Relaxed crystal structures

Y3InN4 (P63/mmc), relaxed in r2SCAN:
{"group": "P6_3/mmc", "cell": {"a": 3.397, "c": 23.074}, "sites": [["Y", "2a", 0, 0, 0], ["Y", "4f", "1/3", "2/3", 0.1236], ["In", "2c", "1/3", "2/3", 0.25], ["N", "4e", 0, 0, 0.1856], ["N", "4f", "1/3", "2/3", 0.5618]]}

Y3InN4 (P2/c), relaxed in r2SCAN:
{"group": "P2/c", "cell": {"a": 5.902, "b": 6.852, "c": 5.945, "beta": 109.37}, "sites": [["In", "2e", 0, 0.1272, 0.25], ["Y", "2e", 0, 0.6293, 0.25], ["Y", "2f", 0.5, 0.8772, 0.25], ["Y", "2f", 0.5, 0.3738, 0.25], ["N", "4g", 0.2511, 0.1235, -0.0003], ["N", "4g", 0.2524, 0.3789, 0.5036]]}

Y3InN4 (P3m1), relaxed in r2SCAN:
{"group": "P3m1", "cell": {"a": 3.478, "c": 113.842}, "sites": [["N", "1a", 0, 0, 0], ["Y", "1b", "1/3", "2/3", 0.0139], ["N", "1c", "2/3", "1/3", 0.0247], ["Y", "1a", 0, 0, 0.0385], ["N", "1b", "1/3", "2/3", 0.0498], ["Y", "1c", "2/3", "1/3", 0.063], ["N", "1a", 0, 0, 0.0748], ["Y", "1b", "1/3", "2/3", 0.0877], ["N", "1c", "2/3", "1/3", 0.0996], ["Y", "1a", 0, 0, 0.1124], ["N", "1b", "1/3", "2/3", 0.1244], ["Y", "1c", "2/3", "1/3", 0.1372], ["N", "1a", 0, 0, 0.1492], ["Y", "1b", "1/3", "2/3", 0.1619], ["N", "1c", "2/3", "1/3", 0.174], ["Y", "1a", 0, 0, 0.1867], ["N", "1b", "1/3", "2/3", 0.1987], ["Y", "1c", "2/3", "1/3", 0.2114], ["N", "1a", 0, 0, 0.2235], ["Y", "1b", "1/3", "2/3", 0.2362], ["N", "1c", "2/3", "1/3", 0.2483], ["Y", "1a", 0, 0, 0.261], ["N", "1b", "1/3", "2/3", 0.2731], ["Y", "1c", "2/3", "1/3", 0.2858], ["N", "1a", 0, 0, 0.2978], ["Y", "1b", "1/3", "2/3", 0.3105], ["N", "1c", "2/3", "1/3", 0.3226], ["Y", "1a", 0, 0, 0.3353], ["N", "1b", "1/3", "2/3", 0.3474], ["Y", "1c", "2/3", "1/3", 0.3601], ["N", "1a", 0, 0, 0.3721], ["Y", "1b", "1/3", "2/3", 0.3848], ["N", "1c", "2/3", "1/3", 0.3969], ["Y", "1a", 0, 0, 0.4096], ["N", "1b", "1/3", "2/3", 0.4217], ["Y", "1c", "2/3", "1/3", 0.4344], ["N", "1a", 0, 0, 0.4464], ["Y", "1b", "1/3", "2/3", 0.4592], ["N", "1c", "2/3", "1/3", 0.4712], ["Y", "1a", 0, 0, 0.4839], ["N", "1b", "1/3", "2/3", 0.496], ["Y", "1c", "2/3", "1/3", 0.5087], ["N", "1a", 0, 0, 0.5208], ["Y", "1b", "1/3", "2/3", 0.5335], ["N", "1c", "2/3", "1/3", 0.5455], ["Y", "1a", 0, 0, 0.5582], ["N", "1b", "1/3", "2/3", 0.5703], ["Y", "1c", "2/3", "1/3", 0.583], ["N", "1a", 0, 0, 0.5951], ["Y", "1b", "1/3", "2/3", 0.6078], ["N", "1c", "2/3", "1/3", 0.6198], ["Y", "1a", 0, 0, 0.6326], ["N", "1b", "1/3", "2/3", 0.6446], ["Y", "1c", "2/3", "1/3", 0.6574], ["N", "1a", 0, 0, 0.6693], ["Y", "1b", "1/3", "2/3", 0.6822], ["N", "1c", "2/3", "1/3", 0.694], ["Y", "1a", 0, 0, 0.7071], ["N", "1b", "1/3", "2/3", 0.7184], ["Y", "1c", "2/3", "1/3", 0.7324], ["N", "1a", 0, 0, 0.7416], ["In", "1a", 0, 0, 0.7601], ["N", "1c", "2/3", "1/3", 0.7671], ["In", "1c", "2/3", "1/3", 0.7859], ["N", "1a", 0, 0, 0.7927], ["In", "1a", 0, 0, 0.8115], ["N", "1c", "2/3", "1/3", 0.8183], ["In", "1c", "2/3", "1/3", 0.8371], ["N", "1a", 0, 0, 0.8438], ["In", "1a", 0, 0, 0.8626], ["N", "1c", "2/3", "1/3", 0.8694], ["In", "1c", "2/3", "1/3", 0.8882], ["N", "1a", 0, 0, 0.895], ["In", "1a", 0, 0, 0.9138], ["N", "1c", "2/3", "1/3", 0.9206], ["In", "1c", "2/3", "1/3", 0.9394], ["N", "1a", 0, 0, 0.9463], ["In", "1a", 0, 0, 0.965], ["N", "1c", "2/3", "1/3", 0.9721], ["In", "1c", "2/3", "1/3", 0.9906]]}

Y3InN4 (Cmcm), relaxed in r2SCAN:
{"group": "Cmcm", "cell": {"a": 3.501, "b": 27.508, "c": 4.879}, "sites": [["Y", "4c", 0, 0.0901, 0.25], ["Y", "4c", 0, 0.2177, 0.25], ["Y", "4c", 0, 0.3431, 0.25], ["In", "4c", 0, 0.4607, 0.25], ["N", "4c", 0, 0.537, 0.25], ["N", "4c", 0, 0.6571, 0.25], ["N", "4c", 0, 0.7826, 0.25], ["N", "4c", 0, 0.9067, 0.25]]}

Y3InN4 (Pmn21), relaxed in r2SCAN:
{"group": "Pmn2_1", "cell": {"a": 3.473, "b": 69.88, "c": 4.923}, "sites": [["In", "2a", 0, 0.0127, -0.0114], ["In", "2a", 0, 0.9615, -0.0113], ["In", "2a", 0, 0.0639, -0.0119], ["In", "2a", 0, 0.9097, -0.0042], ["In", "2a", 0, 0.1144, 1], ["N", "2a", 0, 0.9871, 0.2322], ["N", "2a", 0, 0.0384, 0.2326], ["N", "2a", 0, 0.9358, 0.2318], ["N", "2a", 0, 0.0893, 0.2358], ["N", "2a", 0, 0.8829, 0.2092], ["Y", "2a", 0, 0.1422, 0.564], ["Y", "2a", 0, 0.8341, 0.5747], ["Y", "2a", 0, 0.1912, 0.5772], ["Y", "2a", 0, 0.7844, 0.5787], ["Y", "2a", 0, 0.2406, 0.5791], ["Y", "2a", 0, 0.7348, 0.5793], ["Y", "2a", 0, 0.2899, 0.5794], ["Y", "2a", 0, 0.6854, 0.5795], ["Y", "2a", 0, 0.3394, 0.5795], ["Y", "2a", 0, 0.6359, 0.5795], ["Y", "2a", 0, 0.3888, 0.5795], ["Y", "2a", 0, 0.5865, 0.5795], ["Y", "2a", 0, 0.4382, 0.5795], ["Y", "2a", 0, 0.5371, 0.5795], ["Y", "2a", 0, 0.4876, 0.5795], ["N", "2a", 0, 0.144, 0.1067], ["N", "2a", 0, 0.8342, 0.0829], ["N", "2a", 0, 0.1914, 0.0814], ["N", "2a", 0, 0.7844, 0.0801], ["N", "2a", 0, 0.2407, 0.0799], ["N", "2a", 0, 0.7349, 0.0797], ["N", "2a", 0, 0.29, 0.0797], ["N", "2a", 0, 0.6854, 0.0797], ["N", "2a", 0, 0.3394, 0.0797], ["N", "2a", 0, 0.6359, 0.0797], ["N", "2a", 0, 0.3888, 0.0797], ["N", "2a", 0, 0.5865, 0.0797], ["N", "2a", 0, 0.4382, 0.0797], ["N", "2a", 0, 0.5371, 0.0798], ["N", "2a", 0, 0.4876, 0.0797]]}

Y3InN4 (P2/m), relaxed in r2SCAN:
{"group": "P2/m", "cell": {"a": 6.083, "b": 3.452, "c": 11.42, "beta": 97.38}, "sites": [["In", "2m", 0.2451, 0, 0.0347], ["Y", "2m", 0.6149, 0, 0.2482], ["Y", "2n", 0.1049, 0.5, 0.2525], ["Y", "1c", 0, 0, 0.5], ["Y", "1h", 0.5, 0.5, 0.5], ["N", "2m", 0.9284, 0, 0.1366], ["N", "2n", 0.404, 0.5, 0.135], ["N", "2n", 0.8027, 0.5, 0.3747], ["N", "2m", 0.3039, 0, 0.3767]]}

Y3InN4 (R-3m), relaxed in r2SCAN:
{"group": "R-3m", "cell": {"a": 3.441, "c": 66.081}, "sites": [["Y", "6c", 0, 0, 0.0644], ["Y", "6c", 0, 0, 0.1882], ["Y", "6c", 0, 0, 0.3119], ["In", "6c", 0, 0, 0.4381], ["N", "3a", 0, 0, 0], ["N", "3b", 0, 0, 0.5], ["N", "6c", 0, 0, 0.1248], ["N", "6c", 0, 0, 0.2486], ["N", "6c", 0, 0, 0.3762]]}
